Relaxed structures from a DFT study of gaseous Ti(NEtMe)4; name: tetrakis(ethylmethylamido)titanium

They can include metastable forms and fragments. An ion may have rearranged or come apart. Learned potentials proposed many of the starting structures.

The neutral form of Ti(NEtMe)4 (12 C, 32 H, 4 N and 1 Ti atoms, singlet), relaxed in ωB97X-D3(BJ):
49
pbc="F F F"
Ti 0.105 0.379 0.04
C 3.923 1.464 0
C 2.643 1.785 -0.776
N 1.439 1.727 0.034
C 1.262 2.849 0.937
H 3.863 0.452 0.434
H 4.088 2.175 0.826
H 4.805 1.507 -0.659
H 2.533 1.071 -1.607
H 2.734 2.789 -1.238
H 2.054 2.908 1.708
H 1.254 3.813 0.392
H 0.299 2.758 1.467
C 0.212 -3.17 1.685
C -0.548 -1.843 1.69
N 0.296 -0.66 1.615
C 1.139 -0.432 2.767
H 0.833 -3.255 0.78
H -0.489 -4.02 1.704
H 0.872 -3.264 2.561
H -1.189 -1.789 2.595
H -1.24 -1.83 0.829
H 0.547 -0.414 3.704
H 1.921 -1.207 2.886
H 1.651 0.536 2.67
C -3.911 0.204 0.244
C -2.741 0.929 0.914
N -1.618 1.174 0.028
C -1.833 2.224 -0.95
H -4.32 0.783 -0.599
H -4.73 0.033 0.961
H -3.584 -0.773 -0.147
H -3.098 1.89 1.337
H -2.383 0.331 1.766
H -0.907 2.405 -1.521
H -2.116 3.18 -0.465
H -2.625 1.974 -1.682
C -1.459 -2.095 -2.585
C -0.59 -0.837 -2.629
N 0.316 -0.714 -1.5
C 1.479 -1.578 -1.562
H -0.849 -3.011 -2.567
H -2.12 -2.15 -3.465
H -2.089 -2.09 -1.681
H -0.011 -0.818 -3.574
H -1.246 0.048 -2.649
H 2.107 -1.352 -2.446
H 1.216 -2.652 -1.608
H 2.106 -1.437 -0.666

The cation of Ti(NEtMe)4 (12 C, 32 H, 4 N and 1 Ti atoms, charge +1, doublet), relaxed in ωB97X-D3(BJ):
49
pbc="F F F"
Ti 0.073 0.206 0.282
C 1.309 3.639 -1.427
C 0.943 3.104 -0.044
N 1.192 1.674 0.114
C 2.599 1.301 0.212
H 0.741 3.119 -2.216
H 2.381 3.519 -1.644
H 1.077 4.713 -1.494
H -0.122 3.29 0.163
H 1.509 3.648 0.734
H 3.155 1.549 -0.707
H 3.09 1.803 1.064
H 2.701 0.212 0.37
C 2.579 -1.754 2.783
C 1.448 -0.728 2.834
N 0.487 -0.853 1.742
C -0.375 -2.028 1.791
H 2.203 -2.786 2.852
H 3.271 -1.6 3.625
H 3.16 -1.661 1.851
H 1.863 0.291 2.803
H 0.906 -0.813 3.793
H 0.199 -2.967 1.719
H -0.973 -2.056 2.719
H -1.086 -2.02 0.944
C -3.862 -0.627 0.494
C -2.831 0.315 1.11
N -1.727 0.653 0.212
C -2.077 1.571 -0.865
H -4.322 -0.199 -0.41
H -4.672 -0.826 1.211
H -3.407 -1.593 0.224
H -3.32 1.253 1.431
H -2.407 -0.136 2.019
H -1.181 1.845 -1.449
H -2.507 2.508 -0.469
H -2.803 1.128 -1.568
C -1.443 -1.642 -2.69
C -0.142 -0.826 -2.69
N 0.534 -0.98 -1.418
C 1.545 -2.005 -1.382
H -1.238 -2.715 -2.561
H -1.957 -1.505 -3.652
H -2.11 -1.31 -1.882
H 0.517 -1.151 -3.512
H -0.374 0.241 -2.832
H 2.418 -1.662 -1.97
H 1.179 -2.93 -1.863
H 1.86 -2.211 -0.352

The anion of Ti(NEtMe)4 (12 C, 32 H, 4 N and 1 Ti atoms, charge -1, doublet), relaxed in ωB97X-D3(BJ):
49
pbc="F F F"
Ti -0.1 -0.143 0.117
C 2.827 1.162 -1.073
C 2.585 1.511 0.392
N 1.408 0.895 0.941
C 1.109 1.431 2.246
H 1.962 1.448 -1.691
H 3.72 1.686 -1.456
H 2.974 0.081 -1.211
H 2.523 2.624 0.478
H 3.496 1.237 0.981
H 1.019 2.543 2.24
H 1.885 1.183 3.009
H 0.15 1.033 2.622
C -2.732 -2.022 0.014
C -2.08 -2.142 1.39
N -0.831 -1.427 1.473
C -0.092 -1.798 2.65
H -3.698 -2.555 -0.015
H -2.069 -2.446 -0.757
H -2.905 -0.968 -0.254
H -1.924 -3.226 1.609
H -2.804 -1.795 2.17
H -0.613 -1.522 3.599
H 0.092 -2.898 2.711
H 0.892 -1.303 2.662
C 1.991 -2.531 -0.337
C 1.377 -2.153 -1.684
N 0.354 -1.149 -1.552
C -0.393 -0.993 -2.771
H 2.806 -3.265 -0.461
H 2.397 -1.644 0.176
H 1.221 -2.962 0.322
H 2.189 -1.823 -2.38
H 0.962 -3.079 -2.152
H 0.228 -0.612 -3.618
H -0.837 -1.954 -3.127
H -1.225 -0.286 -2.624
C -0.542 3.537 -0.768
C -1.218 2.259 -1.291
N -1.474 1.25 -0.292
C -2.479 1.64 0.665
H -1.185 4.075 -0.052
H 0.393 3.274 -0.25
H -0.307 4.233 -1.594
H -0.562 1.823 -2.067
H -2.16 2.547 -1.819
H -2.21 2.527 1.282
H -2.665 0.812 1.371
H -3.453 1.885 0.176
